Relaxed structures: Ca3CuIn3Si2

Films of Ca3CuIn3Si2 with (10-10) faces were cut to different thicknesses. Each has the bulk's composition, and bare surfaces. Indices refer to the conventional cell of the ordered crystal (P-62m). The in-plane lattice was held at the bulk's, and all atoms relaxed.

Ca3CuIn3Si2 (P-62m), relaxed in PBEsol:
{"group": "P-62m", "cell": {"a": 7.201, "c": 4.362}, "sites": [["Ca", "3g", 0, 0.416, 0.5], ["Cu", "1b", 0, 0, 0.5], ["In", "3f", 0, 0.7538, 0], ["Si", "2c", "1/3", "2/3", 0]]}

The (10-10) surface of Ca3CuIn3Si2 (P-62m), 6.2 Å film, relaxed in r2SCAN:
9
Lattice="4.4139 0 0 0 7.2639 0 0 0 18.1876" pbc="T T F"
Ca 0 2.032 6.438
Si 2.207 0.081 6.935
In 2.207 4.601 7.453
In 2.207 1.771 9.094
Cu 0 3.597 9.094
Ca 0 6.628 9.094
In 2.207 4.601 10.735
Si 2.207 0.081 11.252
Ca 0 2.032 11.75

The (10-10) surface of Ca3CuIn3Si2 (P-62m), 6.2 Å film, relaxed in PBEsol:
9
Lattice="4.3623 0 0 0 7.2012 0 0 0 18.1876" pbc="T T F"
Ca 0 2.03 6.474
Si 2.181 0.073 6.944
In 2.181 4.552 7.478
In 2.181 1.761 9.094
Cu 0 3.561 9.094
Ca 0 6.571 9.094
In 2.181 4.552 10.709
Si 2.181 0.073 11.244
Ca 0 2.03 11.714

The (10-10) surface of Ca3CuIn3Si2 (P-62m), 12.5 Å film, relaxed in r2SCAN:
18
Lattice="4.4139 0 0 0 7.2639 0 0 0 24.4241" pbc="T T F"
Ca 0 1.985 6.523
Si 2.207 0.063 7.034
In 2.207 4.621 7.451
In 2.207 1.813 9.086
Cu 0 3.599 9.086
Ca 0 6.666 9.058
In 2.207 4.543 10.577
Si 2.207 0.008 11.244
Ca 0 2.126 11.674
Ca 0 5.757 12.75
Si 2.207 3.64 13.181
In 2.207 0.911 13.847
In 2.207 5.445 15.338
Cu 0 7.231 15.338
Ca 0 3.034 15.366
In 2.207 0.989 16.973
Si 2.207 3.695 17.39
Ca 0 5.617 17.902

The (10-10) surface of Ca3CuIn3Si2 (P-62m), 12.5 Å film, relaxed in PBEsol:
18
Lattice="4.3623 0 0 0 7.2012 0 0 0 24.4241" pbc="T T F"
Ca 0 1.977 6.571
Si 2.181 0.058 7.068
In 2.181 4.567 7.492
In 2.181 1.801 9.113
Cu 0 3.569 9.105
Ca 0 6.607 9.089
In 2.181 4.505 10.592
Si 2.181 0.009 11.246
Ca 0 2.11 11.678
Ca 0 5.711 12.746
Si 2.181 3.609 13.178
In 2.181 0.905 13.832
Ca 0 3.007 15.336
In 2.181 5.402 15.311
Cu 0 7.169 15.319
In 2.181 0.967 16.932
Si 2.181 3.658 17.356
Ca 0 5.578 17.853

The (10-10) surface of Ca3CuIn3Si2 (P-62m), 18.7 Å film, relaxed in r2SCAN:
27
Lattice="4.4139 0 0 0 7.2639 0 0 0 30.6607" pbc="T T F"
Ca 0 1.986 6.507
Si 2.207 0.056 7.02
In 2.207 4.611 7.421
Ca 0 6.661 9.032
In 2.207 1.816 9.067
Cu 0 3.598 9.09
In 2.207 4.542 10.562
Si 2.207 0.006 11.189
Ca 0 2.114 11.675
Ca 0 5.764 12.723
Si 2.207 3.643 13.217
In 2.207 0.897 13.789
Cu 0 0.015 15.33
Ca 0 3.023 15.33
In 2.207 5.478 15.33
In 2.207 0.897 16.871
Si 2.207 3.643 17.444
Ca 0 5.764 17.937
Ca 0 2.114 18.986
Si 2.207 0.006 19.472
In 2.207 4.542 20.098
In 2.207 1.816 21.594
Cu 0 3.598 21.571
Ca 0 6.661 21.629
In 2.207 4.611 23.239
Si 2.207 0.056 23.641
Ca 0 1.986 24.154

The (10-10) surface of Ca3CuIn3Si2 (P-62m), 18.7 Å film, relaxed in PBEsol:
27
Lattice="4.3623 0 0 0 7.2012 0 0 0 30.6607" pbc="T T F"
Ca 0 1.984 6.572
Si 2.181 0.051 7.075
In 2.181 4.555 7.477
In 2.181 1.802 9.115
Cu 0 3.565 9.132
Ca 0 6.599 9.086
In 2.181 4.501 10.601
Si 2.181 0.006 11.218
Ca 0 2.099 11.704
Ca 0 5.714 12.744
Si 2.181 3.614 13.237
In 2.181 0.893 13.802
Cu 0 0.016 15.33
Ca 0 3.002 15.33
In 2.181 5.43 15.33
In 2.181 0.893 16.859
Si 2.181 3.614 17.423
Ca 0 5.714 17.916
Ca 0 2.099 18.956
Si 2.181 0.006 19.442
In 2.181 4.501 20.06
In 2.181 1.802 21.545
Cu 0 3.565 21.529
Ca 0 6.599 21.575
In 2.181 4.555 23.184
Si 2.181 0.051 23.585
Ca 0 1.984 24.088
